Relaxed structures from a DFT study of a free-standing 1.1 nm thick (100) film of CuAl2 (I4/mcm); 11 atomic layers, both faces Al-terminated and cut 1.09 Å above the next Al layer

They can include metastable forms, forms that only their symmetry keeps from distorting, and reference structures, such as a clean host or a free molecule. Many lattices were held, and may come from another functional.

A film (16 Al and 6 Cu atoms), relaxed in PBEsol:
22
Lattice="4.7938 0 0 0 5.995 0 0 0 25.1" pbc="T T F"
Al 0 0.862 7.56
Al 2.397 5.133 7.56
Al 2.397 2.03 8.441
Al 0 3.965 8.441
Cu 1.198 0 9.647
Cu 3.595 0 9.647
Al 0 2.087 10.452
Al 2.397 3.908 10.452
Al 2.397 0.979 11.626
Al 0 5.016 11.626
Cu 1.198 2.998 12.55
Cu 3.595 2.998 12.55
Al 0 0.979 13.474
Al 2.397 5.016 13.474
Al 2.397 2.087 14.648
Al 0 3.908 14.648
Cu 1.198 0 15.453
Cu 3.595 0 15.453
Al 0 2.03 16.659
Al 2.397 3.965 16.659
Al 2.397 0.862 17.54
Al 0 5.133 17.54

A film (16 Al and 6 Cu atoms), relaxed in r2SCAN:
22
Lattice="4.7938 0 0 0 5.995 0 0 0 25.1" pbc="T T F"
Al 0 0.863 7.569
Al 2.397 5.133 7.569
Al 2.397 2.032 8.436
Al 0 3.963 8.436
Cu 1.198 0 9.647
Cu 3.595 0 9.647
Al 0 2.082 10.452
Al 2.397 3.913 10.452
Al 2.397 0.982 11.619
Al 0 5.013 11.619
Cu 1.198 2.998 12.55
Cu 3.595 2.998 12.55
Al 0 0.982 13.481
Al 2.397 5.013 13.481
Al 2.397 2.082 14.648
Al 0 3.913 14.648
Cu 1.198 0 15.453
Cu 3.595 0 15.453
Al 0 2.032 16.664
Al 2.397 3.963 16.664
Al 2.397 0.863 17.531
Al 0 5.133 17.531
